Relaxed structures from a DFT study of interstitial C at the coincidence interface of C54 TiSi2(001) with Ta-terminated WC-type TaN(0001)

They can include metastable forms and reference structures, such as a clean host or a free molecule. Learned potentials proposed many of the starting structures, and made any amorphous part.

A periodic cell (CN57Si84Ta76Ti42), relaxed in r2SCAN with the first 59 atoms held:
260
Lattice="11.873 4.1324 0 2.3153 12.3972 0 0.4343 0.3208 24.1686" pbc="T T T"
Si 9.677 5.184 0.043
Si 1.862 6.778 0.019
Si 11.534 9.243 0.044
Si 6.886 9.517 0.03
Si 9.254 13.651 0
Si 4.654 2.365 0.056
Si 4.646 5.151 0.074
Si 6.914 6.719 0.055
Si 11.966 6.687 0.053
Ti 7.105 4.066 0.214
Ti 4.449 7.797 0.209
Si 2.211 9.549 0.192
Ti 6.93 12.13 0.25
Si 11.642 14.684 0.176
Ti 2.358 3.856 0.275
Ti 9.185 8.05 0.252
Ti 11.47 12.011 0.262
Ti 2.332 12.211 0.251
Si 2.337 1.17 0.476
Si 9.191 10.695 0.472
N 4.454 2.196 20.539
N 1.575 2.393 20.547
N 8.96 4.377 20.502
N 6.085 4.59 20.497
N 3.201 4.788 20.518
N 10.556 6.762 20.51
N 7.686 6.989 20.485
N 4.837 7.207 20.481
N 1.982 7.398 20.511
N 12.201 9.172 20.499
N 9.325 9.377 20.541
N 6.466 9.595 20.469
N 3.54 9.807 20.475
N 8.063 11.978 20.526
N 5.159 12.203 20.525
N 12.563 14.166 20.527
N 9.671 14.342 20.477
N 14.159 16.542 20.509
N 10.945 11.767 20.552
Ta 7.452 3.585 21.884
Ta 4.952 8.907 21.865
Ta 6.556 11.261 21.943
Ta 8.157 13.649 21.947
Ta 4.6 3.892 22.011
Ta 1.677 4.059 21.974
Ta 11.893 5.793 21.985
Ta 8.993 6.063 21.969
Ta 6.201 6.26 21.992
Ta 3.402 6.442 21.974
Ta 10.73 8.451 21.969
Ta 7.803 8.623 21.984
Ta 2.095 9.028 22.011
Ta 12.369 10.837 21.98
Ta 3.634 11.432 21.972
Ta 11.091 13.462 21.982
Ta 12.641 15.888 22.016
Ta 2.965 1.464 22.104
Ta 9.436 11.041 22.095
Si 5.025 10.939 24.163
Ti 3.352 5.922 2.215
Ti 8.173 5.929 2.201
Si 8.238 3.181 2.298
Si 5.74 4.519 2.28
Si 10.533 4.506 2.305
Si 0.966 4.552 2.292
Si 5.785 7.328 2.281
Si 10.557 7.302 2.266
Si 3.282 8.659 2.295
Ti 5.712 10.052 2.281
Si 12.848 11.472 2.322
Ti 8.12 14.197 2.309
Ti 1.017 1.822 2.395
Si 3.474 3.154 2.387
Si 8.044 8.703 2.353
Ti 10.502 10.028 2.392
Si 3.412 11.453 2.38
Si 8.089 11.471 2.421
Si 5.753 12.786 2.426
Si 10.422 12.794 2.398
Ti 12.855 14.188 2.364
Si 8.092 4.551 4.408
Ti 5.739 5.92 4.426
Ti 10.516 5.922 4.43
Si 3.395 7.292 4.426
Si 8.16 7.299 4.406
Si 5.674 8.644 4.42
Si 0.988 0.399 4.481
Ti 3.39 1.798 4.521
Si 1.047 3.217 4.504
Si 5.806 3.204 4.468
Si 3.333 4.549 4.454
Si 10.453 8.627 4.483
Ti 3.34 10.032 4.459
Ti 8.089 10.046 4.49
Ti 12.856 10.052 4.464
Si 5.738 11.411 4.476
Si 10.489 11.443 4.493
Si 8.056 12.83 4.506
Si 12.817 12.798 4.473
Ti 10.461 14.219 4.472
Si 12.867 15.578 4.465
Si 9.255 6.564 6.549
Ti 6.915 7.98 6.532
Si 2.138 2.483 6.645
Si 6.907 2.477 6.615
Ti 4.558 3.855 6.617
Ti 9.313 3.854 6.561
Si 2.208 5.227 6.63
Si 6.967 5.244 6.571
Si 11.724 5.275 6.584
Si 4.497 6.572 6.586
Ti 2.161 7.956 6.58
Ti 11.664 7.986 6.631
Si 4.564 9.338 6.558
Si 9.323 9.377 6.582
Si 2.126 10.728 6.571
Si 11.635 10.727 6.593
Si 6.879 10.754 6.587
Ti 4.534 12.125 6.575
Ti 9.28 12.14 6.61
Si 6.939 13.525 6.637
Si 11.678 13.502 6.574
Si 6.886 9.374 8.643
Si 4.546 10.691 8.642
Si 2.259 1.078 8.711
Si 9.354 5.236 8.695
Si 6.82 6.614 8.651
Ti 9.306 7.95 8.669
Si 2.2 9.372 8.67
Si 9.211 10.709 8.685
Ti 11.642 12.126 8.701
Si 11.655 14.863 8.707
Ti 13.98 16.269 8.694
Si 4.521 2.456 8.783
Ti 6.916 3.88 8.772
Si 4.572 5.26 8.763
Si 2.08 6.596 8.755
Si 11.633 6.603 8.795
Ti 4.514 7.974 8.76
Si 11.652 9.414 8.759
Ti 6.91 12.115 8.778
Si 9.326 13.518 8.769
Ti 2.143 3.853 8.856
Si 7.985 8.589 10.595
Si 3.44 11.441 10.602
Ti 1.14 1.757 10.811
Ti 8.007 5.869 10.784
Ti 10.265 9.929 10.821
Ti 5.728 10.036 10.819
Ti 12.951 14.226 10.786
Si 8.265 2.962 10.86
Ti 3.223 5.717 10.855
Si 12.858 11.586 10.87
Si 10.394 12.578 10.918
Ti 8.153 14.367 10.856
Si 3.41 3.082 11.004
Si 5.697 4.622 10.976
Si 10.787 4.563 11.02
Si 10.308 7.226 11.013
Si 5.626 7.405 11.024
Si 5.732 12.669 11.026
Si 3.376 8.557 11.054
Si 12.522 8.795 11.065
Si 8.041 11.562 11.085
C 8.993 4.417 11.878
Ta 7.824 8.66 13.146
Ta 3.69 11.476 13.143
Ta 2.996 1.504 13.237
Ta 4.589 3.863 13.243
Ta 6.169 6.234 13.244
Ta 12.355 10.757 13.233
Ta 11.034 13.482 13.229
Ta 7.426 3.678 13.255
Ta 1.787 4.05 13.277
Ta 11.941 5.819 13.289
Ta 9.107 6.074 13.3
Ta 10.749 8.454 13.275
Ta 4.941 8.87 13.29
Ta 2.023 9.038 13.256
Ta 9.478 11.07 13.269
Ta 6.546 11.254 13.301
Ta 12.638 15.806 13.305
Ta 3.343 6.51 13.369
Ta 8.162 13.586 13.364
N 4.476 2.196 14.748
N 1.595 2.398 14.737
N 8.959 4.377 14.749
N 6.081 4.587 14.738
N 7.71 6.991 14.701
N 12.243 9.137 14.743
N 9.333 9.379 14.699
N 6.451 9.589 14.714
N 3.553 9.814 14.709
N 10.955 11.768 14.72
N 5.163 12.207 14.71
N 12.553 14.143 14.74
N 9.671 14.382 14.741
N 14.162 16.538 14.714
N 3.226 4.811 14.759
N 10.592 6.782 14.762
N 4.854 7.202 14.762
N 1.931 7.411 14.761
N 8.062 11.949 14.771
Ta 7.831 8.649 16.146
Ta 3.672 11.476 16.148
Ta 2.973 1.465 16.177
Ta 7.471 3.643 16.17
Ta 4.591 3.858 16.181
Ta 1.717 4.071 16.182
Ta 11.968 5.818 16.175
Ta 9.089 6.044 16.175
Ta 6.215 6.259 16.165
Ta 3.331 6.471 16.19
Ta 10.71 8.431 16.174
Ta 4.947 8.869 16.164
Ta 2.062 9.083 16.17
Ta 12.323 10.821 16.175
Ta 9.445 11.034 16.177
Ta 6.558 11.255 16.174
Ta 11.055 13.428 16.168
Ta 8.173 13.645 16.189
Ta 12.666 15.823 16.177
N 4.467 2.19 17.636
N 1.593 2.405 17.635
N 8.97 4.369 17.619
N 6.089 4.585 17.62
N 3.21 4.798 17.633
N 10.587 6.764 17.627
N 7.707 6.986 17.615
N 4.832 7.198 17.617
N 1.946 7.414 17.628
N 12.206 9.154 17.628
N 9.325 9.375 17.622
N 6.448 9.591 17.609
N 3.558 9.813 17.608
N 10.941 11.762 17.627
N 8.061 11.976 17.63
N 5.169 12.202 17.621
N 12.553 14.153 17.625
N 9.674 14.368 17.624
N 14.166 16.547 17.621
Ta 4.944 8.868 19.047
Ta 2.966 1.466 19.099
Ta 7.469 3.639 19.058
Ta 4.585 3.855 19.081
Ta 1.706 4.074 19.084
Ta 11.959 5.819 19.081
Ta 9.084 6.038 19.069
Ta 6.204 6.253 19.061
Ta 3.329 6.465 19.075
Ta 10.701 8.434 19.077
Ta 7.828 8.655 19.06
Ta 2.061 9.082 19.073
Ta 12.323 10.821 19.08
Ta 9.445 11.038 19.096
Ta 6.558 11.26 19.068
Ta 3.671 11.477 19.064
Ta 11.056 13.424 19.076
Ta 8.17 13.642 19.076
Ta 12.664 15.821 19.076

A periodic cell (CN57Si84Ta76Ti42), relaxed in r2SCAN with the first 59 atoms held:
260
Lattice="11.873 4.1324 0 2.3153 12.3972 0 0.4343 0.3208 24.1686" pbc="T T T"
Si 9.677 5.184 0.043
Si 1.862 6.778 0.019
Si 11.534 9.243 0.044
Si 6.886 9.517 0.03
Si 9.254 13.651 0
Si 4.654 2.365 0.056
Si 4.646 5.151 0.074
Si 6.914 6.719 0.055
Si 11.966 6.687 0.053
Ti 7.105 4.066 0.214
Ti 4.449 7.797 0.209
Si 2.211 9.549 0.192
Ti 6.93 12.13 0.25
Si 11.642 14.684 0.176
Ti 2.358 3.856 0.275
Ti 9.185 8.05 0.252
Ti 11.47 12.011 0.262
Ti 2.332 12.211 0.251
Si 2.337 1.17 0.476
Si 9.191 10.695 0.472
N 4.454 2.196 20.539
N 1.575 2.393 20.547
N 8.96 4.377 20.502
N 6.085 4.59 20.497
N 3.201 4.788 20.518
N 10.556 6.762 20.51
N 7.686 6.989 20.485
N 4.837 7.207 20.481
N 1.982 7.398 20.511
N 12.201 9.172 20.499
N 9.325 9.377 20.541
N 6.466 9.595 20.469
N 3.54 9.807 20.475
N 8.063 11.978 20.526
N 5.159 12.203 20.525
N 12.563 14.166 20.527
N 9.671 14.342 20.477
N 14.159 16.542 20.509
N 10.945 11.767 20.552
Ta 7.452 3.585 21.884
Ta 4.952 8.907 21.865
Ta 6.556 11.261 21.943
Ta 8.157 13.649 21.947
Ta 4.6 3.892 22.011
Ta 1.677 4.059 21.974
Ta 11.893 5.793 21.985
Ta 8.993 6.063 21.969
Ta 6.201 6.26 21.992
Ta 3.402 6.442 21.974
Ta 10.73 8.451 21.969
Ta 7.803 8.623 21.984
Ta 2.095 9.028 22.011
Ta 12.369 10.837 21.98
Ta 3.634 11.432 21.972
Ta 11.091 13.462 21.982
Ta 12.641 15.888 22.016
Ta 2.965 1.464 22.104
Ta 9.436 11.041 22.095
Si 5.025 10.939 24.163
Ti 3.373 5.939 2.217
Ti 8.196 5.946 2.208
Si 8.265 3.203 2.3
Si 5.765 4.543 2.289
Si 10.556 4.527 2.31
Si 0.988 4.571 2.289
Si 5.807 7.345 2.284
Si 10.579 7.32 2.26
Si 3.309 8.678 2.299
Ti 5.739 10.071 2.285
Si 12.873 11.498 2.317
Ti 8.146 14.22 2.306
Ti 1.04 1.842 2.393
Si 3.5 3.175 2.38
Si 8.069 8.718 2.361
Ti 10.527 10.051 2.385
Si 3.437 11.47 2.373
Si 8.113 11.495 2.418
Si 5.777 12.808 2.426
Si 10.448 12.82 2.401
Ti 12.882 14.211 2.367
Si 8.152 4.571 4.428
Ti 5.803 5.943 4.442
Ti 10.571 5.948 4.43
Si 3.457 7.316 4.426
Si 8.219 7.318 4.422
Si 5.739 8.665 4.43
Si 1.05 0.421 4.474
Ti 3.451 1.826 4.519
Si 1.106 3.241 4.489
Si 5.865 3.231 4.466
Si 3.394 4.573 4.455
Si 10.509 8.654 4.472
Ti 3.401 10.054 4.458
Ti 8.148 10.072 4.487
Ti 12.918 10.077 4.451
Si 5.798 11.437 4.476
Si 10.548 11.466 4.48
Si 12.877 12.824 4.476
Si 8.11 12.857 4.497
Ti 10.517 14.242 4.48
Si 12.92 15.604 4.473
Si 2.21 2.521 6.637
Si 6.973 2.533 6.623
Ti 4.626 3.891 6.617
Ti 9.392 3.89 6.597
Si 2.283 5.268 6.621
Si 7.044 5.268 6.603
Si 11.798 5.301 6.563
Si 4.567 6.611 6.593
Si 9.336 6.591 6.567
Ti 2.235 7.989 6.582
Ti 6.993 8.019 6.555
Ti 11.736 8.017 6.606
Si 4.637 9.375 6.565
Si 9.398 9.407 6.574
Si 2.201 10.756 6.567
Si 6.955 10.798 6.584
Si 11.711 10.761 6.571
Ti 4.604 12.162 6.572
Ti 9.352 12.188 6.585
Si 11.748 13.54 6.579
Si 7.014 13.569 6.635
Si 4.634 10.737 8.636
Si 9.33 10.773 8.634
Si 2.359 1.128 8.702
Si 6.927 6.642 8.673
Si 11.738 6.627 8.749
Ti 9.4 7.974 8.66
Si 2.293 9.408 8.671
Si 11.787 9.429 8.694
Si 7.018 9.463 8.664
Ti 11.76 12.154 8.686
Si 9.418 13.571 8.732
Si 11.727 14.874 8.738
Ti 14.082 16.303 8.657
Si 4.621 2.493 8.795
Ti 2.247 3.887 8.843
Ti 7.053 3.906 8.839
Si 4.677 5.305 8.76
Si 9.441 5.252 8.784
Si 2.189 6.628 8.777
Ti 4.621 8.021 8.764
Ti 6.996 12.165 8.771
Si 8.104 8.65 10.634
Si 3.5 11.483 10.58
Ti 10.518 10.127 10.715
Ti 1.201 1.8 10.803
Ti 8.055 6.036 10.797
Ti 5.8 10.088 10.822
Si 10.515 12.758 10.805
Ti 13.065 14.297 10.801
Ti 3.387 5.765 10.855
Si 12.975 11.656 10.918
Ti 8.348 14.466 10.856
Si 3.486 3.104 10.997
Si 8.555 3.169 11.025
Si 10.853 4.584 11.022
Si 5.782 4.684 11.011
Si 10.5 7.061 10.989
Si 5.79 7.499 11.037
Si 3.452 8.617 11.047
Si 12.614 8.748 11.028
Si 5.702 12.685 11.03
Si 8.04 11.829 11.11
C 9.199 9.39 11.967
Ta 3.653 11.473 13.132
Ta 4.588 3.868 13.248
Ta 6.162 6.213 13.249
Ta 10.715 8.437 13.243
Ta 7.751 8.613 13.233
Ta 12.337 10.757 13.239
Ta 11.017 13.487 13.21
Ta 2.973 1.51 13.25
Ta 7.384 3.666 13.267
Ta 1.779 4.048 13.283
Ta 11.939 5.803 13.279
Ta 9.106 6.032 13.273
Ta 4.907 8.86 13.29
Ta 2.01 9.034 13.256
Ta 9.433 11.058 13.278
Ta 6.507 11.258 13.303
Ta 12.595 15.788 13.257
Ta 3.304 6.5 13.379
Ta 8.135 13.597 13.351
N 1.576 2.395 14.738
N 8.935 4.36 14.731
N 10.58 6.777 14.744
N 7.698 6.962 14.72
N 12.218 9.133 14.735
N 9.3 9.364 14.719
N 6.42 9.588 14.737
N 3.53 9.811 14.712
N 10.937 11.764 14.715
N 5.14 12.206 14.712
N 12.533 14.144 14.722
N 9.651 14.372 14.73
N 14.144 16.532 14.698
N 4.46 2.198 14.755
N 6.062 4.586 14.752
N 3.21 4.808 14.766
N 4.83 7.193 14.764
N 1.904 7.412 14.763
N 8.047 11.957 14.77
Ta 3.655 11.473 16.146
Ta 2.959 1.463 16.179
Ta 7.459 3.638 16.169
Ta 4.575 3.854 16.186
Ta 1.699 4.069 16.182
Ta 11.953 5.814 16.171
Ta 9.076 6.034 16.165
Ta 6.199 6.254 16.172
Ta 3.314 6.469 16.192
Ta 10.695 8.424 16.168
Ta 7.813 8.642 16.164
Ta 4.928 8.866 16.168
Ta 2.044 9.081 16.169
Ta 12.304 10.817 16.171
Ta 9.428 11.032 16.179
Ta 6.542 11.253 16.174
Ta 11.039 13.422 16.163
Ta 8.159 13.642 16.19
Ta 12.65 15.819 16.162
N 4.457 2.188 17.637
N 1.582 2.403 17.635
N 8.962 4.365 17.615
N 6.079 4.582 17.622
N 3.198 4.796 17.635
N 10.576 6.76 17.622
N 7.699 6.978 17.618
N 4.819 7.195 17.619
N 1.933 7.413 17.627
N 12.193 9.15 17.626
N 9.316 9.371 17.623
N 6.435 9.59 17.614
N 3.545 9.811 17.608
N 10.929 11.759 17.626
N 8.05 11.974 17.631
N 5.158 12.2 17.622
N 12.542 14.153 17.619
N 9.664 14.366 17.623
N 14.154 16.544 17.615
Ta 4.937 8.867 19.049
Ta 2.96 1.465 19.1
Ta 7.464 3.638 19.058
Ta 4.58 3.854 19.083
Ta 1.7 4.073 19.084
Ta 11.953 5.817 19.078
Ta 9.079 6.036 19.067
Ta 6.199 6.251 19.063
Ta 3.323 6.464 19.076
Ta 10.696 8.431 19.076
Ta 7.822 8.653 19.064
Ta 2.055 9.081 19.072
Ta 12.317 10.819 19.079
Ta 9.44 11.037 19.097
Ta 6.552 11.259 19.069
Ta 3.665 11.476 19.064
Ta 11.051 13.423 19.074
Ta 8.164 13.641 19.077
Ta 12.659 15.819 19.073

A periodic cell (CN57Si84Ta76Ti42), relaxed in r2SCAN with the first 59 atoms held:
260
Lattice="11.873 4.1324 0 2.3153 12.3972 0 0.4343 0.3208 24.1686" pbc="T T T"
Si 9.677 5.184 0.043
Si 1.862 6.778 0.019
Si 11.534 9.243 0.044
Si 6.886 9.517 0.03
Si 9.254 13.651 0
Si 4.654 2.365 0.056
Si 4.646 5.151 0.074
Si 6.914 6.719 0.055
Si 11.966 6.687 0.053
Ti 7.105 4.066 0.214
Ti 4.449 7.797 0.209
Si 2.211 9.549 0.192
Ti 6.93 12.13 0.25
Si 11.642 14.684 0.176
Ti 2.358 3.856 0.275
Ti 9.185 8.05 0.252
Ti 11.47 12.011 0.262
Ti 2.332 12.211 0.251
Si 2.337 1.17 0.476
Si 9.191 10.695 0.472
N 4.454 2.196 20.539
N 1.575 2.393 20.547
N 8.96 4.377 20.502
N 6.085 4.59 20.497
N 3.201 4.788 20.518
N 10.556 6.762 20.51
N 7.686 6.989 20.485
N 4.837 7.207 20.481
N 1.982 7.398 20.511
N 12.201 9.172 20.499
N 9.325 9.377 20.541
N 6.466 9.595 20.469
N 3.54 9.807 20.475
N 8.063 11.978 20.526
N 5.159 12.203 20.525
N 12.563 14.166 20.527
N 9.671 14.342 20.477
N 14.159 16.542 20.509
N 10.945 11.767 20.552
Ta 7.452 3.585 21.884
Ta 4.952 8.907 21.865
Ta 6.556 11.261 21.943
Ta 8.157 13.649 21.947
Ta 4.6 3.892 22.011
Ta 1.677 4.059 21.974
Ta 11.893 5.793 21.985
Ta 8.993 6.063 21.969
Ta 6.201 6.26 21.992
Ta 3.402 6.442 21.974
Ta 10.73 8.451 21.969
Ta 7.803 8.623 21.984
Ta 2.095 9.028 22.011
Ta 12.369 10.837 21.98
Ta 3.634 11.432 21.972
Ta 11.091 13.462 21.982
Ta 12.641 15.888 22.016
Ta 2.965 1.464 22.104
Ta 9.436 11.041 22.095
Si 5.025 10.939 24.163
Ti 3.374 5.945 2.216
Ti 8.199 5.954 2.204
Si 8.27 3.211 2.294
Si 10.559 4.535 2.309
Si 0.99 4.576 2.29
Si 5.768 4.55 2.285
Si 10.581 7.326 2.26
Si 5.811 7.353 2.282
Si 3.313 8.685 2.297
Ti 5.741 10.078 2.284
Si 12.873 11.502 2.315
Ti 8.151 14.225 2.305
Ti 1.043 1.849 2.393
Si 3.503 3.178 2.379
Si 8.071 8.727 2.36
Ti 10.529 10.054 2.384
Si 3.44 11.48 2.374
Si 8.114 11.501 2.418
Si 5.781 12.816 2.427
Si 10.451 12.824 2.396
Ti 12.885 14.218 2.365
Si 8.155 4.586 4.422
Ti 5.807 5.951 4.436
Ti 10.575 5.958 4.429
Si 3.459 7.322 4.425
Si 8.225 7.327 4.418
Si 5.738 8.673 4.425
Ti 12.923 10.082 4.449
Si 1.05 0.431 4.478
Ti 3.455 1.832 4.521
Si 1.108 3.248 4.496
Si 5.868 3.237 4.462
Si 3.401 4.578 4.452
Si 10.513 8.659 4.479
Ti 3.402 10.064 4.456
Ti 8.152 10.081 4.489
Si 5.8 11.444 4.476
Si 10.557 11.474 4.475
Si 12.883 12.829 4.467
Si 8.116 12.865 4.497
Ti 10.524 14.252 4.465
Si 12.922 15.613 4.467
Ti 6.992 8.028 6.545
Si 2.215 2.532 6.643
Si 6.988 2.549 6.602
Ti 4.637 3.898 6.613
Ti 9.4 3.918 6.584
Si 2.292 5.261 6.615
Si 7.049 5.287 6.596
Si 11.803 5.33 6.57
Si 4.572 6.615 6.589
Si 9.339 6.617 6.564
Ti 2.236 7.996 6.579
Ti 11.741 8.033 6.62
Si 4.644 9.391 6.559
Si 9.403 9.422 6.582
Si 2.214 10.785 6.569
Si 6.954 10.804 6.586
Si 11.706 10.754 6.565
Ti 4.608 12.177 6.572
Ti 9.359 12.182 6.58
Si 7.017 13.576 6.638
Si 11.753 13.56 6.552
Si 4.657 10.756 8.639
Ti 11.836 12.181 8.629
Si 2.367 1.137 8.711
Si 4.699 5.302 8.748
Si 6.952 6.681 8.675
Ti 9.394 8.018 8.682
Si 2.335 9.432 8.663
Si 7.007 9.448 8.651
Si 11.779 9.469 8.747
Si 9.343 10.784 8.678
Si 9.399 13.558 8.678
Si 11.763 14.914 8.698
Ti 14.099 16.338 8.663
Si 4.628 2.507 8.803
Ti 7.078 3.91 8.825
Si 9.45 5.288 8.768
Si 2.212 6.601 8.751
Si 11.723 6.661 8.789
Ti 4.63 8.03 8.757
Ti 7.014 12.173 8.772
Ti 2.244 3.896 8.853
Si 8.114 8.713 10.623
Si 3.517 11.513 10.584
Si 10.718 13.043 10.629
Ti 1.212 1.827 10.816
Ti 3.45 5.794 10.842
Ti 8.063 6.036 10.79
Ti 5.811 10.096 10.82
Ti 10.43 10.098 10.823
Ti 13.089 14.326 10.788
Ti 8.39 14.425 10.845
Si 13.128 11.659 10.902
Si 3.495 3.124 11.005
Si 8.555 3.161 11.03
Si 5.825 4.652 11.013
Si 10.824 4.653 11.019
Si 10.427 7.199 11.017
Si 5.797 7.49 11.014
Si 12.648 8.84 11.041
Si 5.827 12.727 11.034
Si 3.498 8.643 11.052
Si 8.077 11.69 11.121
C 10.817 11.745 11.971
Ta 3.653 11.462 13.135
Ta 2.969 1.505 13.247
Ta 4.595 3.868 13.249
Ta 6.182 6.224 13.235
Ta 7.788 8.619 13.157
Ta 12.308 10.775 13.234
Ta 10.995 13.44 13.219
Ta 12.595 15.799 13.247
Ta 7.386 3.667 13.267
Ta 1.784 4.037 13.284
Ta 11.937 5.796 13.282
Ta 9.117 6.049 13.27
Ta 10.75 8.416 13.279
Ta 4.928 8.858 13.29
Ta 2.018 9.046 13.255
Ta 6.504 11.245 13.313
Ta 3.301 6.506 13.371
Ta 9.393 11.005 13.352
Ta 8.12 13.582 13.352
N 1.578 2.391 14.742
N 8.938 4.362 14.726
N 6.064 4.591 14.747
N 7.702 6.973 14.697
N 12.223 9.13 14.743
N 9.314 9.34 14.733
N 6.43 9.576 14.722
N 3.533 9.809 14.709
N 10.917 11.761 14.74
N 5.14 12.2 14.717
N 12.524 14.142 14.718
N 9.641 14.363 14.735
N 14.142 16.528 14.7
N 4.455 2.2 14.754
N 3.211 4.81 14.762
N 10.582 6.769 14.753
N 4.831 7.19 14.756
N 1.903 7.411 14.764
N 8.035 11.947 14.79
Ta 3.655 11.469 16.146
Ta 2.958 1.461 16.18
Ta 7.457 3.636 16.165
Ta 4.576 3.855 16.184
Ta 1.702 4.069 16.183
Ta 11.954 5.809 16.174
Ta 9.075 6.032 16.164
Ta 6.2 6.253 16.166
Ta 3.313 6.469 16.189
Ta 10.697 8.419 16.177
Ta 7.816 8.637 16.154
Ta 4.928 8.862 16.164
Ta 2.041 9.08 16.165
Ta 12.306 10.814 16.178
Ta 9.424 11.024 16.201
Ta 6.539 11.248 16.181
Ta 11.036 13.423 16.17
Ta 8.155 13.64 16.191
Ta 12.648 15.816 16.159
N 4.457 2.188 17.638
N 1.582 2.402 17.636
N 8.961 4.364 17.613
N 6.079 4.582 17.619
N 3.2 4.796 17.634
N 10.576 6.756 17.624
N 7.699 6.977 17.613
N 4.82 7.194 17.616
N 1.934 7.412 17.628
N 12.196 9.149 17.631
N 9.315 9.365 17.63
N 6.435 9.585 17.613
N 3.544 9.809 17.607
N 10.93 11.758 17.633
N 8.047 11.973 17.638
N 5.156 12.199 17.623
N 12.542 14.152 17.62
N 9.661 14.365 17.624
N 14.153 16.542 17.615
Ta 4.937 8.865 19.047
Ta 2.96 1.464 19.1
Ta 7.464 3.638 19.057
Ta 4.58 3.854 19.083
Ta 1.701 4.072 19.085
Ta 11.953 5.815 19.079
Ta 9.079 6.035 19.066
Ta 6.199 6.251 19.06
Ta 3.324 6.464 19.075
Ta 10.696 8.429 19.079
Ta 7.821 8.651 19.062
Ta 2.055 9.081 19.071
Ta 12.318 10.819 19.081
Ta 9.439 11.036 19.102
Ta 6.551 11.258 19.07
Ta 3.664 11.475 19.064
Ta 11.05 13.423 19.076
Ta 8.164 13.641 19.078
Ta 12.659 15.819 19.072
